Relaxed structures: Fm-3m NaF(100) on P4/mmm K2PtCl4(001)

5 cells of NaF(100) on 1 of K2PtCl4(001), with [031] along [100]; the film is strained by −3.0% and −3.0% in the plane and +1.2% along its normal. The learned potential PET-MAD placed the film on the substrate, for up to three pairs of terminations. DFT then relaxed up to 6 Å on each side of the interface, with the rest of the substrate held and the rest of the film rigid, and the same atoms of each slab alone.

The interface (20 Cl, 40 F, 10 K, 40 Na and 5 Pt atoms), relaxed in r2SCAN+rVV10:
115
Lattice="6.9727 0 0 0 6.9727 0 0 0 51.2" pbc="T T F"
K 0.008 3.487 6.639
Cl 1.641 1.631 8.378
Cl 5.329 1.626 8.357
Cl 1.64 5.339 8.383
Cl 5.329 5.336 8.367
Pt 6.971 6.97 8.4
K 3.49 0 10.35
K 6.97 3.489 10.445
Pt 0 0 12.43
Cl 1.636 1.636 12.43
Cl 5.336 1.636 12.43
Cl 1.636 5.336 12.43
Cl 5.336 5.336 12.43
K 3.486 0 14.454
K 0 3.486 14.454
Pt 0 0 16.478
Cl 1.636 1.636 16.478
Cl 5.336 1.636 16.478
Cl 1.636 5.336 16.478
Cl 5.336 5.336 16.478
K 3.486 0 18.503
K 0 3.486 18.503
Pt 0 0 20.527
Cl 1.636 1.636 20.527
Cl 5.336 1.636 20.527
Cl 1.636 5.336 20.527
Cl 5.336 5.336 20.527
K 3.468 0 22.507
K 6.958 3.466 22.583
Cl 5.317 5.301 24.535
Cl 1.581 1.635 24.599
Cl 5.341 1.66 24.599
Cl 1.555 5.279 24.588
Pt 6.934 6.956 24.589
K 3.453 6.931 26.128
Na 6.801 0.139 28.165
Na 5.396 2.925 28.188
Na 1.2 4.323 28.165
F 4.638 0.8 28.31
F 1.984 6.434 28.295
F 0.49 2.23 28.382
F 3.302 3.632 28.391
F 6.101 5.029 28.381
Na 2.556 1.604 28.495
Na 4.045 5.643 28.6
F 6.782 0.137 30.639
Na 4.708 0.847 30.674
F 2.596 1.52 30.716
Na 0.485 2.239 30.653
F 5.372 2.934 30.658
Na 3.293 3.617 30.711
F 1.223 4.319 30.659
Na 6.116 5.008 30.668
Na 1.884 6.405 30.672
F 3.998 5.722 30.765
Na 6.78 0.137 32.981
F 4.693 0.839 33.003
Na 2.594 1.525 33.004
F 0.502 2.228 32.991
Na 5.386 2.929 32.989
F 3.294 3.619 33.015
Na 1.205 4.316 32.989
F 6.089 5.017 32.999
Na 3.994 5.717 33.019
F 1.895 6.408 33.003
F 6.78 0.136 35.316
Na 4.688 0.833 35.316
F 2.596 1.53 35.316
Na 0.505 2.228 35.316
F 5.386 2.925 35.316
Na 3.294 3.622 35.316
F 1.202 4.319 35.316
Na 6.083 5.016 35.316
F 3.991 5.714 35.316
Na 1.899 6.411 35.316
Na 6.78 0.136 37.616
F 4.688 0.833 37.616
Na 2.596 1.53 37.616
F 0.505 2.228 37.616
Na 5.386 2.925 37.616
F 3.294 3.622 37.616
Na 1.202 4.319 37.616
F 6.083 5.016 37.616
Na 3.991 5.714 37.616
F 1.899 6.411 37.616
F 6.78 0.136 39.917
Na 4.688 0.833 39.917
F 2.596 1.53 39.917
Na 0.505 2.228 39.917
F 5.386 2.925 39.917
Na 3.294 3.622 39.917
F 1.202 4.319 39.917
Na 6.083 5.016 39.917
F 3.991 5.714 39.917
Na 1.899 6.411 39.917
Na 6.786 0.139 42.234
F 4.696 0.838 42.225
Na 2.602 1.534 42.234
F 0.512 2.232 42.225
Na 5.392 2.929 42.234
F 3.301 3.627 42.225
Na 1.208 4.323 42.234
F 6.09 5.021 42.225
Na 3.997 5.718 42.234
F 1.906 6.416 42.225
Na 4.689 0.832 44.528
Na 0.505 2.226 44.528
Na 3.295 3.621 44.528
Na 6.084 5.015 44.528
Na 1.9 6.41 44.528
F 6.782 0.135 44.571
F 2.598 1.53 44.571
F 5.387 2.925 44.571
F 1.203 4.319 44.571
F 3.992 5.714 44.571

The strained slab of Fm-3m NaF(100) alone (40 F and 40 Na atoms), relaxed in r2SCAN+rVV10:
80
Lattice="6.9727 0 0 0 6.9727 0 0 0 30.24" pbc="T T F"
Na 6.774 0.132 7.042
F 4.682 0.829 7.025
Na 2.589 1.525 7.037
F 0.498 2.223 7.025
Na 5.38 2.921 7.043
F 3.288 3.617 7.024
Na 1.196 4.314 7.041
F 6.077 5.013 7.026
Na 3.985 5.709 7.041
F 1.893 6.406 7.024
Na 4.681 0.829 9.346
F 2.588 1.526 9.35
Na 3.284 3.616 9.345
Na 6.075 5.013 9.347
Na 1.892 6.407 9.345
F 6.772 0.132 9.35
Na 0.495 2.223 9.35
F 5.377 2.921 9.352
F 1.194 4.315 9.351
F 3.983 5.709 9.35
Na 6.771 0.132 11.665
F 4.68 0.83 11.663
Na 2.588 1.527 11.662
F 0.496 2.224 11.665
Na 5.376 2.922 11.666
F 3.285 3.619 11.664
Na 1.193 4.316 11.666
F 6.074 5.013 11.665
Na 3.982 5.71 11.662
F 1.891 6.408 11.664
F 6.772 0.132 13.978
Na 4.68 0.83 13.978
F 2.589 1.527 13.978
Na 0.497 2.224 13.978
F 5.378 2.921 13.978
Na 3.286 3.619 13.978
F 1.194 4.316 13.978
Na 6.075 5.013 13.978
F 3.983 5.711 13.978
Na 1.891 6.408 13.978
Na 6.772 0.132 16.278
F 4.68 0.83 16.278
Na 2.589 1.527 16.278
F 0.497 2.224 16.278
Na 5.378 2.921 16.278
F 3.286 3.619 16.278
Na 1.194 4.316 16.278
F 6.075 5.013 16.278
Na 3.983 5.711 16.278
F 1.891 6.408 16.278
F 6.772 0.132 18.578
Na 4.68 0.83 18.578
F 2.589 1.527 18.578
Na 0.497 2.224 18.578
F 5.378 2.921 18.578
Na 3.286 3.619 18.578
F 1.194 4.316 18.578
Na 6.075 5.013 18.578
F 3.983 5.711 18.578
Na 1.891 6.408 18.578
Na 6.778 0.136 20.895
F 4.688 0.834 20.887
Na 2.595 1.531 20.895
F 0.504 2.229 20.887
Na 5.384 2.925 20.895
F 3.293 3.623 20.887
Na 1.2 4.32 20.895
F 6.082 5.018 20.887
Na 3.989 5.714 20.895
F 1.899 6.412 20.887
F 6.774 0.132 23.233
Na 4.681 0.828 23.19
F 2.59 1.527 23.233
Na 0.498 2.223 23.19
F 5.379 2.921 23.233
Na 3.287 3.618 23.19
F 1.196 4.316 23.233
Na 6.076 5.012 23.19
F 3.985 5.71 23.233
Na 1.892 6.407 23.19
